Relaxed surfaces of YGd2O3H3 (Imm2)

Miller indices refer to the conventional cell with roughly a = 3.8 Å, b = 11.3 Å, c = 5.3 Å. A slab's termination, or an adsorbate's site, needn't be the most stable one. Unless it was free, the lattice is the bulk crystal's, which may come from another functional.

A (010) slab (8 Gd, 12 H, 12 O and 4 Y atoms), relaxed in r2SCAN:
36
Lattice="3.7737 0 0 0 10.6757 0 0 0 26.7" pbc="T T F"
H 1.887 9.195 7.497
O 1.887 1.187 7.829
Y 0 0.075 7.886
H 0 6.745 9.368
H 0 1.269 9.612
Gd 1.887 2.672 9.597
Gd 1.887 8.076 9.644
O 0 9.398 9.608
O 0 3.847 9.715
Gd 0 5.313 11.381
O 1.887 6.736 11.433
Gd 0 0.055 11.521
O 1.887 1.369 11.504
H 1.887 4.054 11.503
H 1.887 9.343 11.451
H 0 1.387 13.35
Y 1.887 2.756 13.35
O 0 4.019 13.35
H 0 6.69 13.35
Y 1.887 7.969 13.35
O 0 9.325 13.35
Gd 0 0.056 15.179
O 1.887 1.369 15.196
H 1.887 4.054 15.197
H 1.887 9.343 15.249
Gd 0 5.313 15.32
O 1.887 6.736 15.267
O 0 3.847 16.985
H 0 1.269 17.088
Gd 1.887 2.672 17.103
Gd 1.887 8.076 17.056
O 0 9.398 17.092
H 0 6.745 17.331
Y 0 0.075 18.815
O 1.887 1.187 18.871
H 1.887 9.195 19.202

A (010) slab (4 Gd, 6 H, 6 O and 2 Y atoms), relaxed in r2SCAN:
18
Lattice="3.7737 0 0 0 5.3379 0 0 0 24.8003" pbc="T T F"
H 1.887 3.962 7.451
Gd 0 0.045 7.845
O 1.887 1.194 7.884
Y 1.887 2.67 9.499
H 0 1.357 9.588
O 0 4.002 9.565
O 1.887 1.384 11.428
H 1.887 4.034 11.447
Gd 0 0.031 11.485
Gd 1.887 2.7 13.315
H 0 1.365 13.353
O 0 4.053 13.372
O 1.887 1.333 15.235
H 1.887 4.026 15.212
Y 0 0.002 15.301
O 0 3.863 16.917
Gd 1.887 2.715 16.956
H 0 1.294 17.349

A (051) slab (10 Gd, 15 H, 15 O and 5 Y atoms), relaxed in r2SCAN with the first 17 atoms held:
45
Lattice="3.7737 0 0 1.8868 14.4954 0 0 0 26.1691" pbc="T T F"
H 3.774 1.959 11.171
O 1.887 7.637 11.498
Gd 1.887 3.191 11.689
H 3.774 13.272 11.859
O 3.774 4.428 12.226
Y 0 -0.001 12.377
H 1.887 10.075 12.54
O 1.887 1.202 12.887
Gd 3.774 11.304 13.066
H 3.774 6.873 13.255
O 1.887 12.551 13.582
Gd 1.887 8.105 13.773
H 1.887 3.691 13.943
O 3.774 9.343 14.311
Y 3.774 4.913 14.461
H 3.774 0.494 14.624
O 1.887 6.116 14.971
H 3.774 3.246 7.397
H 1.887 0.165 8.16
Y 1.887 4.579 8.369
O 3.774 5.556 8.784
H 1.887 11.482 8.869
Gd 3.774 1.441 8.962
O 1.887 2.635 9.391
H 3.774 8.452 9.597
Gd 3.774 12.746 9.676
O 1.887 13.975 10.083
H 1.887 5.121 10.438
Y 1.887 9.571 10.407
O 3.774 10.8 10.756
Gd 3.774 6.382 10.973
H 3.774 11.74 15.219
Gd 1.887 1.629 15.342
O 3.774 2.996 15.707
H 1.887 8.604 15.918
Gd 1.887 12.951 15.908
O 3.774 14.135 16.235
H 3.774 5.43 16.636
Y 3.774 9.844 16.563
O 1.887 10.985 16.945
Gd 1.887 6.756 17.244
H 1.887 2.195 17.628
O 3.774 7.904 17.622
Gd 3.774 3.679 17.85
O 1.887 4.755 18.324

A (101) slab (8 Gd, 12 H, 12 O and 4 Y atoms), relaxed in r2SCAN with the first 18 atoms held:
36
Lattice="6.536 0 0 -3.2669 5.661 0 0 0 26.1849" pbc="T T F"
O 1.101 1.907 10.771
O 4.336 3.772 10.797
O 1.1 5.641 10.797
Gd 2.172 0.002 11.558
Gd -1.084 1.883 11.558
Y 2.179 3.774 11.558
H 3.259 1.893 12.328
H 0.011 3.769 12.328
H 3.266 5.656 12.332
O 5.456 1.866 13.878
O 2.19 3.793 13.853
O -1.111 5.659 13.878
Y 0 0 14.639
Gd 3.262 1.889 14.64
Gd 0.006 3.769 14.64
H 1.086 1.881 15.413
H 4.348 3.78 15.409
H 1.1 5.655 15.409
O 0.015 0.026 7.852
O 3.241 1.885 7.856
O 0.012 3.749 7.856
Y 1.092 1.89 8.447
Gd 4.353 3.774 8.426
Gd 1.094 5.656 8.426
H 5.442 1.884 9.361
H 2.183 3.78 9.364
H -1.088 5.655 9.361
O 0.008 0.013 17.001
O 3.251 1.885 17.033
O 0.009 3.758 17.033
Y 1.087 1.882 17.635
Gd 4.355 3.775 17.662
Gd 1.093 5.659 17.662
H 2.153 0.026 18.715
H -1.053 1.878 18.715
H 2.167 3.752 18.715

A (031) slab (8 Gd, 12 H, 12 O and 4 Y atoms), relaxed in r2SCAN with the first 18 atoms held:
36
Lattice="3.7737 0 0 1.8868 9.8053 0 0 0 26.1981" pbc="T T F"
H 1.887 1.093 10.771
H 3.774 4.361 10.785
H 1.887 7.617 10.79
Gd 3.774 2.182 11.547
Y 1.887 5.445 11.551
Gd 3.774 8.711 11.557
O 0 0.001 12.346
O 1.887 3.29 12.316
O 3.774 6.513 12.306
H 3.774 2.17 13.871
H 1.887 5.452 13.852
H 3.774 8.72 13.866
Gd 1.887 3.265 14.639
Gd 3.774 6.541 14.628
Y 1.887 9.804 14.632
O 1.887 1.066 15.387
O 3.774 4.359 15.427
O 1.887 7.649 15.397
H 3.774 0.033 7.469
H 1.887 3.23 7.485
H 3.774 6.53 7.474
Y 1.887 1.091 8.546
Gd 3.774 4.348 8.536
Gd 1.887 7.628 8.529
O 3.774 2.15 9.167
O 1.887 5.443 9.194
O 3.774 8.744 9.163
H 3.774 0.012 16.832
H 1.887 3.256 16.832
H 3.774 6.539 16.839
Y 3.774 4.356 17.743
Gd 1.887 1.1 17.759
Gd 1.887 7.619 17.764
O 3.774 2.21 18.339
O 1.887 5.417 18.315
O 3.774 8.718 18.351
